Relaxed structures from a DFT study of interstitial H at the quadruple Shockley stacking fault (4,4) on (0001) in SiC (P63mc); 4H polytype

They can include metastable forms, forms that only their symmetry keeps from distorting, and reference structures, such as a clean host or a free molecule. Many lattices were held, and may come from another functional. Learned potentials proposed many of the starting structures, and made any amorphous part.

A periodic cell with the fault and a point defect at one site (144 C, 1 H and 144 Si atoms, charge +1), relaxed in r2SCAN:
289
Lattice="9.2277 -5.3276 0 0 10.6552 0 0 0 30.1986" pbc="T T T"
Si 4.612 -2.662 0.003
Si 3.083 0.004 0.004
Si 6.151 0 -0.001
Si 4.617 2.664 0.001
Si 0.001 5.326 0
Si 3.077 5.33 -0.001
Si 1.538 7.984 0.004
C 4.621 -2.668 1.898
C 7.688 -2.657 1.89
C 3.094 -0.001 1.897
C 6.154 -0.006 1.895
C 7.689 2.631 1.888
C 1.567 2.681 1.887
C 4.62 2.661 1.897
C 0.006 5.325 1.897
C 3.083 5.328 1.895
C 6.146 5.326 1.891
C 1.548 7.975 1.897
C 0.024 10.635 1.945
Si 6.154 -3.553 2.53
Si 4.628 -0.895 2.529
Si 7.69 -0.875 2.528
Si 3.091 1.773 2.531
Si 6.143 1.757 2.528
Si 0.023 1.909 2.515
Si 4.605 4.433 2.528
Si 7.596 4.356 2.516
Si 1.55 4.458 2.528
Si 0.009 7.092 2.53
Si 3.089 7.094 2.529
Si 1.612 9.723 2.529
H 9.01 -5.17 3.018
C 6.152 -3.552 4.408
C 1.544 -0.891 4.405
C 4.617 -0.89 4.411
C 7.692 -0.888 4.409
C 0.005 1.78 4.395
C 3.082 1.776 4.409
C 6.154 1.773 4.409
C 1.542 4.44 4.409
C 4.616 4.438 4.409
C 7.689 4.434 4.395
C 0.003 7.099 4.409
C 3.079 7.101 4.41
Si 7.68 -4.435 5.049
Si 1.551 0.89 5.047
Si 0.004 8.868 5.047
Si 3.085 -1.781 5.053
Si 6.154 -1.775 5.05
Si 4.617 0.885 5.051
Si 7.691 0.886 5.051
Si 6.146 3.545 5.053
Si 0.003 3.562 5.053
Si 3.079 3.552 5.05
Si 1.542 6.215 5.051
Si 4.614 6.213 5.05
C 7.694 -4.441 6.93
C 3.078 -1.777 6.936
C 6.154 -1.777 6.935
C 1.54 0.887 6.93
C 4.616 0.887 6.935
C 7.692 0.887 6.935
C 0.002 3.551 6.935
C 3.078 3.551 6.935
C 6.155 3.551 6.935
C 1.54 6.214 6.936
C 4.617 6.214 6.935
C 0.002 8.879 6.931
Si 6.153 -3.552 7.567
Si 1.54 -0.889 7.566
Si 4.616 -0.889 7.569
Si 7.691 -0.889 7.568
Si 0.004 1.775 7.566
Si 3.079 1.775 7.567
Si 6.154 1.774 7.568
Si 1.542 4.439 7.568
Si 4.616 4.439 7.568
Si 7.692 4.438 7.566
Si 0.002 7.102 7.567
Si 3.078 7.102 7.568
C 6.155 -3.553 9.447
C 1.54 -0.889 9.446
C 4.616 -0.889 9.448
C 7.692 -0.889 9.447
C 0.002 1.775 9.446
C 3.078 1.775 9.447
C 6.154 1.775 9.447
C 1.54 4.439 9.448
C 4.616 4.439 9.447
C 7.692 4.439 9.445
C 0.002 7.103 9.447
C 3.078 7.102 9.448
Si 4.616 -2.665 10.08
Si 7.692 -2.664 10.079
Si 0.002 -0.001 10.079
Si 3.078 -0.001 10.079
Si 6.154 -0.001 10.08
Si 1.54 2.663 10.079
Si 4.616 2.663 10.079
Si 7.692 2.663 10.079
Si 0.002 5.327 10.08
Si 3.078 5.327 10.08
Si 6.154 5.327 10.079
Si 1.54 7.991 10.079
C 4.616 -2.665 11.962
C 7.692 -2.664 11.962
C 0.002 0 11.961
C 3.078 -0.001 11.961
C 6.154 -0.001 11.962
C 1.54 2.663 11.962
C 4.615 2.663 11.961
C 7.692 2.664 11.962
C 0.002 5.327 11.962
C 3.078 5.327 11.962
C 6.154 5.327 11.962
C 1.54 7.991 11.962
Si 7.692 -4.44 12.591
Si 3.078 -1.776 12.591
Si 6.154 -1.776 12.592
Si 1.54 0.887 12.591
Si 4.616 0.887 12.591
Si 7.691 0.888 12.591
Si 0.002 3.551 12.591
Si 3.078 3.551 12.592
Si 6.153 3.551 12.591
Si 1.54 6.215 12.591
Si 4.616 6.215 12.592
Si 0.002 8.879 12.591
C 7.691 -4.44 14.475
C 3.077 -1.776 14.475
C 6.153 -1.776 14.475
C 1.539 0.888 14.475
C 4.615 0.888 14.475
C 7.691 0.888 14.475
C 0.001 3.552 14.475
C 3.077 3.552 14.475
C 6.153 3.552 14.475
C 1.539 6.215 14.475
C 4.615 6.215 14.475
C 0.001 8.879 14.475
Si 6.153 -3.552 15.107
Si 1.539 -0.888 15.108
Si 4.615 -0.888 15.108
Si 7.691 -0.888 15.108
Si 0.001 1.776 15.108
Si 3.077 1.776 15.108
Si 6.153 1.776 15.108
Si 1.539 4.44 15.108
Si 4.615 4.439 15.108
Si 7.691 4.439 15.108
Si 0.001 7.104 15.108
Si 3.077 7.103 15.108
C 6.152 -3.552 16.999
C 1.538 -0.887 17
C 4.614 -0.888 17
C 7.69 -0.888 17
C 0 1.776 17
C 3.076 1.776 16.999
C 6.152 1.776 16.999
C 1.538 4.44 17
C 4.614 4.44 17
C 7.69 4.44 17
C 0 7.104 16.999
C 3.076 7.104 16.999
Si 7.69 -4.439 17.624
Si 3.076 -1.776 17.624
Si 6.152 -1.776 17.624
Si 1.538 0.888 17.624
Si 4.614 0.888 17.624
Si 7.69 0.888 17.624
Si 0 3.552 17.624
Si 3.076 3.552 17.623
Si 6.152 3.552 17.623
Si 1.538 6.216 17.624
Si 4.614 6.216 17.624
Si 0 8.88 17.624
C 7.69 -4.439 19.512
C 3.076 -1.775 19.512
C 6.152 -1.776 19.512
C 1.538 0.889 19.512
C 4.614 0.888 19.512
C 7.69 0.888 19.512
C 0 3.552 19.512
C 3.076 3.552 19.512
C 6.152 3.552 19.512
C 1.538 6.216 19.512
C 4.614 6.216 19.512
C 0 8.88 19.512
Si 4.614 -2.663 20.136
Si 7.69 -2.663 20.136
Si 0 0 20.136
Si 3.076 0 20.136
Si 6.152 0 20.136
Si 1.538 2.664 20.136
Si 4.614 2.664 20.136
Si 7.69 2.664 20.136
Si 0 5.328 20.136
Si 3.076 5.328 20.136
Si 6.152 5.328 20.136
Si 1.538 7.992 20.136
C 4.614 -2.664 22.027
C 7.69 -2.664 22.027
C 0 0 22.027
C 3.076 0 22.027
C 6.152 0 22.027
C 1.538 2.664 22.027
C 4.614 2.664 22.027
C 7.69 2.664 22.027
C 0 5.328 22.027
C 3.076 5.328 22.027
C 6.152 5.328 22.027
C 1.538 7.992 22.027
Si 6.152 -3.551 22.648
Si 1.538 -0.887 22.648
Si 4.613 -0.888 22.648
Si 7.69 -0.888 22.648
Si 0 1.776 22.648
Si 3.076 1.776 22.648
Si 6.152 1.776 22.648
Si 1.538 4.44 22.648
Si 4.614 4.44 22.648
Si 7.69 4.44 22.648
Si 0 7.104 22.648
Si 3.076 7.105 22.648
C 6.152 -3.551 24.541
C 1.537 -0.887 24.541
C 4.613 -0.888 24.541
C 7.69 -0.888 24.54
C 0 1.776 24.541
C 3.076 1.776 24.54
C 6.152 1.777 24.54
C 1.538 4.44 24.54
C 4.614 4.44 24.54
C 7.69 4.441 24.541
C 0 7.104 24.54
C 3.076 7.105 24.541
Si 7.69 -4.439 25.165
Si 3.074 -1.774 25.167
Si 6.151 -1.775 25.164
Si 1.538 0.888 25.165
Si 4.614 0.888 25.164
Si 7.69 0.888 25.164
Si 0 3.552 25.165
Si 3.076 3.552 25.164
Si 6.153 3.553 25.165
Si 1.538 6.216 25.164
Si 4.614 6.217 25.164
Si 0 8.88 25.166
C 7.69 -4.439 27.067
C 3.071 -1.772 27.071
C 6.15 -1.775 27.063
C 1.538 0.889 27.067
C 4.614 0.889 27.062
C 7.69 0.889 27.062
C 0 3.552 27.066
C 3.076 3.552 27.062
C 6.153 3.553 27.066
C 1.538 6.217 27.062
C 4.613 6.217 27.063
C -0.001 8.881 27.068
Si 6.15 -3.55 27.679
Si 1.533 -0.884 27.687
Si 4.613 -0.886 27.681
Si 7.688 -0.886 27.678
Si 0 1.777 27.678
Si 3.079 1.777 27.679
Si 6.152 1.775 27.678
Si 1.54 4.442 27.678
Si 4.613 4.441 27.678
Si 7.69 4.441 27.679
Si 0.001 7.102 27.679
Si 3.075 7.104 27.681
C 6.15 -3.55 29.573
C 1.526 -0.88 29.602
C 4.612 -0.888 29.572
C 7.689 -0.885 29.57
C -0.001 1.78 29.586
C 3.079 1.777 29.572
C 6.151 1.775 29.569
C 1.539 4.442 29.569
C 4.612 4.44 29.571
C 7.688 4.441 29.588
C 0.001 7.102 29.572
C 3.076 7.106 29.572
Si 9.211 -5.315 30.176
Si 7.682 -2.655 30.193
Si 1.549 2.672 30.19
Si 7.689 2.651 30.191
Si 6.141 5.331 30.194

A periodic cell with the fault and a point defect at one site (144 C, 1 H and 144 Si atoms, charge +1), relaxed in r2SCAN:
289
Lattice="9.2277 -5.3276 0 0 10.6552 0 0 0 30.1986" pbc="T T T"
Si 4.614 -2.665 0.006
Si 7.69 -2.665 0.006
Si 0 -0.001 0.006
Si 3.076 -0.001 0.006
Si 6.152 -0.001 0.006
Si 1.538 2.663 0.006
Si 4.614 2.663 0.006
Si 7.69 2.663 0.006
Si 0 5.326 0.006
Si 3.076 5.326 0.006
Si 6.152 5.327 0.006
Si 1.538 7.99 0.006
C 7.69 -2.665 1.899
C 3.076 -0.001 1.899
C 6.152 -0.001 1.899
C 1.538 2.662 1.899
C 4.614 2.662 1.899
C 7.69 2.663 1.899
C 0 5.326 1.899
C 3.076 5.326 1.899
C 6.152 5.326 1.899
C 1.538 7.99 1.899
C 4.614 7.99 1.899
C 0 10.654 1.899
Si 4.614 -0.889 2.521
Si 7.69 -0.889 2.521
Si 0 1.774 2.521
Si 3.076 1.774 2.521
Si 6.152 1.775 2.521
Si 1.538 4.438 2.521
Si 4.614 4.438 2.521
Si 7.69 4.438 2.521
Si 0 7.102 2.521
Si 3.076 7.102 2.521
Si 6.152 7.102 2.521
Si 1.538 9.766 2.521
C 4.614 -0.89 4.41
C 7.691 -0.89 4.41
C 0.001 1.774 4.41
C 3.076 1.774 4.41
C 6.152 1.774 4.41
C 1.539 4.438 4.41
C 4.615 4.438 4.41
C 7.691 4.438 4.41
C 0.001 7.102 4.41
C 3.076 7.102 4.41
C 6.153 7.102 4.41
C 1.538 9.766 4.41
Si 6.153 -1.778 5.036
Si 1.539 0.886 5.037
Si 4.614 0.886 5.036
Si 7.69 0.886 5.036
Si 0.001 3.55 5.037
Si 3.077 3.55 5.037
Si 6.153 3.55 5.037
Si 1.539 6.213 5.037
Si 4.615 6.214 5.036
Si 7.691 6.214 5.037
Si 0.001 8.877 5.037
Si 3.076 8.878 5.036
C 6.153 -1.779 6.933
C 1.539 0.885 6.935
C 4.615 0.885 6.933
C 7.691 0.885 6.933
C 0.002 3.549 6.935
C 3.078 3.549 6.934
C 6.154 3.55 6.934
C 1.539 6.211 6.935
C 4.615 6.213 6.933
C 7.692 6.213 6.935
C 0.001 8.876 6.934
C 3.077 8.877 6.933
Si 4.616 -0.891 7.549
Si 7.691 -0.891 7.551
Si 0.002 1.773 7.553
Si 3.077 1.773 7.551
Si 6.153 1.773 7.55
Si 1.54 4.435 7.553
Si 4.616 4.438 7.551
Si 7.693 4.438 7.553
Si 0.001 7.1 7.551
Si 3.077 7.101 7.55
Si 6.153 7.101 7.551
Si 1.539 9.764 7.551
C 4.617 -0.892 9.443
C 7.692 -0.892 9.444
C 0.002 1.772 9.45
C 3.078 1.772 9.447
C 6.153 1.773 9.442
C 1.541 4.433 9.45
C 4.617 4.438 9.444
C 7.694 4.437 9.45
C 0.001 7.099 9.444
C 3.078 7.101 9.442
C 6.154 7.1 9.444
C 1.541 9.764 9.447
Si 7.69 -2.666 10.066
Si 0.005 -0.002 10.067
Si 3.082 -0.006 10.057
Si 6.155 -0.003 10.062
Si 1.541 2.657 10.068
Si 4.618 2.662 10.061
Si 7.691 2.659 10.062
Si 0.002 5.323 10.065
Si 3.079 5.326 10.062
Si 6.155 5.326 10.065
Si 1.539 7.986 10.061
Si 4.616 7.987 10.062
C 7.691 -2.666 11.961
C 0.012 -0.002 11.977
C 3.092 -0.012 11.959
C 6.155 -0.003 11.956
C 1.544 2.651 11.978
C 4.617 2.664 11.956
C 7.688 2.658 11.955
C 0.003 5.32 11.96
C 3.079 5.329 11.955
C 6.158 5.326 11.96
C 1.538 7.986 11.956
C 4.617 7.987 11.956
Si 7.691 -4.438 12.584
Si 6.152 -1.778 12.58
Si 9.225 -1.781 12.585
Si 1.569 0.867 12.553
Si 4.626 0.889 12.571
Si 7.692 0.882 12.578
Si 9.223 3.538 12.567
Si 3.084 3.56 12.568
Si 6.155 3.551 12.579
Si 1.538 6.21 12.579
Si 4.619 6.214 12.577
Si 3.079 8.865 12.57
C 6.141 -1.772 14.472
C 9.222 -1.774 14.475
C 1.516 0.905 14.487
C 4.617 0.895 14.464
C 7.683 0.88 14.468
C 9.19 3.523 14.458
C 3.081 3.597 14.459
C 6.149 3.554 14.471
C 1.533 6.215 14.471
C 4.617 6.223 14.468
C 7.685 6.217 14.475
C 3.07 8.87 14.464
Si 6.145 -3.545 15.109
Si 9.182 -3.526 15.129
Si 4.608 -0.886 15.112
Si 7.678 -0.888 15.109
Si 9.213 1.749 15.11
Si 6.164 1.78 15.108
Si 3.188 1.891 15.105
Si 1.527 4.449 15.113
Si 7.675 4.442 15.113
Si 4.629 4.463 15.109
Si 3.078 7.087 15.108
Si 1.494 9.604 15.106
H 2.029 0.591 15.423
C 6.149 -3.55 16.998
C 9.224 -3.551 17.006
C 4.608 -0.886 16.997
C 7.686 -0.888 16.998
C 3.078 1.783 16.986
C 6.151 1.776 16.996
C 9.224 1.773 16.997
C 1.535 4.441 16.999
C 4.613 4.442 16.997
C 7.686 4.44 16.999
C 3.074 7.102 16.996
C 1.531 9.759 16.986
Si 6.149 -1.776 17.631
Si 9.223 -1.77 17.635
Si 1.53 0.891 17.644
Si 4.618 0.887 17.632
Si 7.686 0.886 17.633
Si 9.214 3.545 17.635
Si 3.073 3.564 17.635
Si 6.148 3.551 17.632
Si 1.535 6.216 17.632
Si 4.613 6.217 17.633
Si 7.682 6.214 17.635
Si 3.078 8.873 17.632
C 6.149 -1.776 19.511
C 9.226 -1.776 19.512
C 1.539 0.886 19.511
C 4.611 0.889 19.509
C 7.688 0.888 19.511
C 3.074 3.552 19.511
C 6.15 3.552 19.511
C 9.226 3.551 19.511
C 1.536 6.216 19.511
C 4.612 6.215 19.512
C 7.687 6.215 19.512
C 3.073 8.879 19.509
Si 7.687 -2.663 20.146
Si 3.078 -0.002 20.146
Si 6.15 -0.001 20.145
Si 9.226 0.001 20.146
Si 1.536 2.667 20.146
Si 4.613 2.664 20.145
Si 7.686 2.663 20.146
Si 3.074 5.329 20.146
Si 6.149 5.327 20.146
Si 9.223 5.326 20.146
Si 1.536 7.99 20.145
Si 4.613 7.991 20.145
C 7.688 -2.664 22.026
C -0.001 0 22.025
C 3.075 -0.001 22.025
C 6.15 0 22.025
C 9.227 0 22.026
C 1.537 2.663 22.025
C 4.613 2.663 22.025
C 7.689 2.664 22.026
C 3.075 5.327 22.025
C 6.151 5.327 22.026
C 1.537 7.991 22.025
C 4.612 7.991 22.025
Si 9.226 -3.552 22.657
Si 4.613 -0.889 22.657
Si 7.689 -0.888 22.657
Si 3.075 1.775 22.657
Si 6.151 1.775 22.657
Si 9.227 1.775 22.657
Si 1.537 4.439 22.657
Si 4.613 4.439 22.657
Si 7.688 4.439 22.657
Si 3.075 7.103 22.657
Si 6.15 7.103 22.657
Si 1.537 9.767 22.657
C 6.151 -3.552 24.538
C 1.537 -0.889 24.538
C 4.613 -0.889 24.538
C 7.689 -0.888 24.538
C -0.001 1.775 24.538
C 3.075 1.775 24.538
C 6.151 1.775 24.538
C 1.537 4.439 24.538
C 4.613 4.439 24.538
C 7.689 4.439 24.538
C -0.001 7.103 24.538
C 3.075 7.103 24.538
Si 7.689 -4.44 25.173
Si 3.075 -1.777 25.173
Si 6.151 -1.777 25.173
Si 1.537 0.887 25.173
Si 4.613 0.887 25.173
Si 7.689 0.887 25.173
Si -0.001 3.551 25.173
Si 3.075 3.551 25.173
Si 6.151 3.551 25.173
Si 1.537 6.215 25.173
Si 4.613 6.215 25.173
Si 0 8.879 25.173
C 7.69 -4.44 27.062
C 3.076 -1.777 27.062
C 6.152 -1.777 27.062
C 1.538 0.887 27.062
C 4.614 0.887 27.062
C 7.69 0.887 27.062
C 0 3.551 27.062
C 3.076 3.551 27.062
C 6.152 3.551 27.062
C 1.538 6.215 27.062
C 4.614 6.215 27.062
C 0 8.879 27.062
Si 6.152 -3.553 27.688
Si 1.538 -0.889 27.688
Si 4.614 -0.889 27.688
Si 7.69 -0.889 27.688
Si 0 1.775 27.688
Si 3.076 1.775 27.688
Si 6.152 1.775 27.688
Si 1.538 4.439 27.688
Si 4.614 4.439 27.688
Si 7.69 4.439 27.688
Si 0 7.103 27.688
Si 3.076 7.103 27.688
C 6.152 -3.553 29.573
C 1.538 -0.889 29.573
C 4.614 -0.889 29.573
C 7.69 -0.889 29.573
C 0 1.775 29.573
C 3.076 1.775 29.573
C 6.152 1.775 29.573
C 1.538 4.439 29.573
C 4.614 4.439 29.573
C 7.69 4.439 29.573
C 0 7.102 29.573
C 3.076 7.102 29.573

A periodic cell with the fault and a point defect at one site (144 C, 1 H and 144 Si atoms, charge +1), relaxed in r2SCAN:
289
Lattice="9.2277 -5.3276 0 0 10.6552 0 0 0 30.1986" pbc="T T T"
Si 7.688 -2.666 0.007
Si 3.074 -0.002 0.007
Si 6.15 -0.002 0.006
Si 9.226 -0.002 0.007
Si 1.536 2.662 0.007
Si 4.612 2.662 0.007
Si 7.688 2.662 0.007
Si 3.074 5.326 0.006
Si 6.15 5.326 0.007
Si 9.226 5.326 0.007
Si 1.536 7.989 0.007
Si 4.612 7.99 0.007
C 7.688 -2.666 1.898
C 3.074 -0.002 1.898
C 6.15 -0.002 1.897
C 9.226 -0.002 1.897
C 1.536 2.662 1.898
C 4.612 2.662 1.898
C 7.688 2.662 1.898
C 3.074 5.326 1.897
C 6.15 5.326 1.898
C 9.226 5.325 1.898
C 1.536 7.99 1.898
C 4.612 7.99 1.898
Si 9.226 -3.554 2.521
Si 4.612 -0.89 2.521
Si 7.688 -0.89 2.521
Si 3.074 1.774 2.521
Si 6.15 1.774 2.521
Si 9.226 1.774 2.521
Si 1.536 4.438 2.521
Si 4.612 4.438 2.521
Si 7.687 4.438 2.522
Si 3.074 7.102 2.521
Si 6.15 7.102 2.521
Si 1.536 9.765 2.521
C 9.226 -3.554 4.408
C 4.612 -0.89 4.408
C 7.688 -0.89 4.408
C 3.074 1.774 4.408
C 6.15 1.774 4.408
C 9.226 1.774 4.408
C 1.536 4.438 4.408
C 4.612 4.438 4.408
C 7.688 4.438 4.408
C 3.074 7.102 4.408
C 6.15 7.102 4.408
C 1.536 9.765 4.408
Si 6.15 -1.778 5.037
Si 9.226 -1.778 5.036
Si 1.536 0.886 5.036
Si 4.612 0.886 5.036
Si 7.688 0.886 5.037
Si 3.074 3.55 5.036
Si 6.149 3.55 5.037
Si 9.225 3.55 5.037
Si 1.536 6.214 5.037
Si 4.612 6.214 5.037
Si 7.687 6.214 5.037
Si 3.074 8.878 5.036
C 6.15 -1.778 6.931
C 9.226 -1.778 6.931
C 1.536 0.886 6.931
C 4.612 0.886 6.931
C 7.688 0.886 6.932
C 3.074 3.55 6.931
C 6.149 3.55 6.932
C 9.225 3.55 6.931
C 1.535 6.214 6.932
C 4.612 6.214 6.932
C 7.687 6.213 6.932
C 3.074 8.878 6.931
Si 9.225 -3.554 7.55
Si 4.612 -0.89 7.551
Si 7.687 -0.89 7.551
Si 3.074 1.774 7.551
Si 6.149 1.774 7.551
Si 9.225 1.774 7.552
Si 1.536 4.438 7.55
Si 4.611 4.438 7.551
Si 7.687 4.437 7.551
Si 3.073 7.102 7.551
Si 6.15 7.101 7.552
Si 1.535 9.765 7.55
C 9.226 -3.554 9.442
C 4.612 -0.89 9.442
C 7.688 -0.89 9.442
C 3.074 1.774 9.442
C 6.149 1.774 9.443
C 9.225 1.775 9.444
C 1.536 4.439 9.442
C 4.611 4.438 9.443
C 7.687 4.437 9.443
C 3.074 7.103 9.443
C 6.15 7.101 9.444
C 1.535 9.766 9.442
Si 7.688 -2.666 10.063
Si 3.074 -0.003 10.06
Si 6.151 -0.003 10.061
Si 9.225 -0.001 10.063
Si 1.535 2.663 10.06
Si 4.612 2.662 10.062
Si 7.686 2.662 10.064
Si 3.073 5.327 10.062
Si 6.149 5.325 10.064
Si 9.224 5.325 10.06
Si 1.535 7.99 10.063
Si 4.612 7.989 10.063
C 7.688 -2.666 11.958
C 3.073 -0.003 11.954
C 6.152 -0.003 11.955
C 9.225 -0.001 11.958
C 1.534 2.662 11.955
C 4.611 2.662 11.958
C 7.686 2.663 11.96
C 3.073 5.328 11.957
C 6.149 5.325 11.96
C 9.222 5.324 11.953
C 1.535 7.991 11.957
C 4.612 7.989 11.958
Si 6.15 -1.779 12.576
Si 9.224 -1.777 12.575
Si 1.53 0.883 12.561
Si 4.614 0.882 12.566
Si 7.688 0.887 12.577
Si 6.148 3.55 12.579
Si 9.225 3.55 12.577
Si 3.072 3.553 12.568
Si 1.534 6.216 12.576
Si 4.611 6.214 12.577
Si 7.687 6.213 12.577
Si 3.073 8.876 12.575
C 6.15 -1.78 14.47
C 9.223 -1.778 14.471
C 1.522 0.878 14.457
C 4.61 0.88 14.465
C 7.686 0.885 14.473
C 3.067 3.548 14.468
C 6.145 3.548 14.478
C 9.224 3.55 14.472
C 1.534 6.215 14.471
C 4.609 6.214 14.473
C 7.687 6.213 14.473
C 3.072 8.876 14.471
Si 3.054 1.758 15.017
Si 9.222 -3.552 15.093
Si 4.612 -0.899 15.091
Si 7.685 -0.89 15.099
Si 6.15 1.769 15.094
Si 9.224 1.776 15.098
Si 1.528 4.442 15.091
Si 4.607 4.442 15.094
Si 7.686 4.437 15.099
Si 3.071 7.101 15.099
Si 6.151 7.1 15.098
Si 1.535 9.762 15.094
H 4.036 2.397 16.853
C 1.552 -0.869 16.995
C 4.618 -0.923 16.992
C 7.685 -0.888 16.996
C 0.019 1.78 16.994
C 3.114 1.783 16.953
C 6.142 1.765 17.002
C 9.225 1.788 16.995
C 4.597 4.437 17.004
C 7.687 4.438 16.996
C 1.508 4.458 16.993
C 3.073 7.101 16.996
C 6.16 7.095 16.995
Si 6.163 -1.794 17.628
Si 9.213 -1.773 17.631
Si 1.52 0.883 17.649
Si 7.697 0.887 17.629
Si 6.156 3.553 17.636
Si 9.226 3.561 17.627
Si 1.527 6.237 17.629
Si 4.616 6.225 17.629
Si 7.694 6.21 17.627
Si 3.074 8.868 17.63
Si 4.677 0.789 17.667
Si 3.017 3.67 17.681
C 7.692 -4.441 19.509
C 6.152 -1.78 19.511
C 9.225 -1.776 19.512
C 1.549 0.895 19.511
C 4.613 0.879 19.52
C 7.69 0.888 19.511
C 3.068 3.555 19.524
C 6.151 3.551 19.512
C 1.535 6.217 19.511
C 4.613 6.215 19.512
C 0.001 8.882 19.509
C 3.075 8.877 19.511
Si 4.614 -2.665 20.147
Si 7.689 -2.667 20.148
Si 9.226 0.001 20.147
Si 4.618 2.664 20.145
Si 7.691 2.664 20.146
Si 6.153 5.328 20.146
Si 9.226 5.326 20.145
Si 1.535 7.992 20.148
Si 3.076 -0.01 20.154
Si 6.162 -0.009 20.154
Si 1.527 2.667 20.156
Si 3.074 5.342 20.156
C 7.689 -2.666 22.027
C 0.002 0 22.023
C 3.075 -0.002 22.028
C 6.152 -0.002 22.028
C 9.227 -0.001 22.026
C 1.536 2.663 22.029
C 4.611 2.662 22.022
C 7.689 2.663 22.025
C 3.075 5.328 22.03
C 6.152 5.327 22.025
C 1.537 7.991 22.027
C 4.613 7.99 22.027
Si 9.226 -3.553 22.661
Si 4.614 -0.891 22.662
Si 7.69 -0.89 22.661
Si 3.074 1.774 22.66
Si 6.152 1.775 22.658
Si 9.226 1.775 22.66
Si 1.536 4.44 22.662
Si 4.614 4.439 22.659
Si 7.69 4.439 22.658
Si 3.075 7.105 22.662
Si 6.151 7.102 22.66
Si 1.536 9.765 22.661
C 9.227 -3.553 24.54
C 4.613 -0.889 24.54
C 7.689 -0.89 24.54
C 3.075 1.774 24.539
C 6.15 1.775 24.537
C 9.226 1.774 24.539
C 1.537 4.438 24.54
C 4.613 4.438 24.537
C 7.689 4.439 24.538
C 3.074 7.102 24.54
C 6.15 7.102 24.539
C 1.537 9.766 24.539
Si 6.151 -1.778 25.175
Si 9.227 -1.777 25.176
Si 1.536 0.886 25.176
Si 4.613 0.887 25.175
Si 7.688 0.887 25.175
Si 3.075 3.55 25.175
Si 6.151 3.55 25.174
Si 9.226 3.55 25.175
Si 1.536 6.214 25.176
Si 4.612 6.214 25.175
Si 7.688 6.214 25.175
Si 3.074 8.878 25.176
C 6.15 -1.778 27.062
C 9.226 -1.778 27.063
C 1.536 0.886 27.063
C 4.612 0.886 27.062
C 7.688 0.886 27.062
C 3.075 3.55 27.062
C 6.151 3.55 27.061
C 9.226 3.55 27.062
C 1.536 6.214 27.062
C 4.612 6.214 27.062
C 7.688 6.214 27.062
C 3.074 8.878 27.062
Si 9.226 -3.553 27.69
Si 4.612 -0.89 27.69
Si 7.688 -0.89 27.69
Si 3.074 1.774 27.69
Si 6.15 1.774 27.69
Si 9.226 1.774 27.69
Si 1.537 4.438 27.69
Si 4.613 4.438 27.69
Si 7.688 4.438 27.69
Si 3.074 7.102 27.69
Si 6.15 7.102 27.69
Si 1.536 9.765 27.69
C 9.226 -3.554 29.573
C 4.612 -0.89 29.573
C 7.688 -0.89 29.572
C 3.074 1.774 29.573
C 6.15 1.774 29.572
C 9.226 1.774 29.572
C 1.536 4.438 29.572
C 4.612 4.438 29.573
C 7.688 4.438 29.572
C 3.074 7.102 29.573
C 6.15 7.102 29.572
C 1.536 9.765 29.573
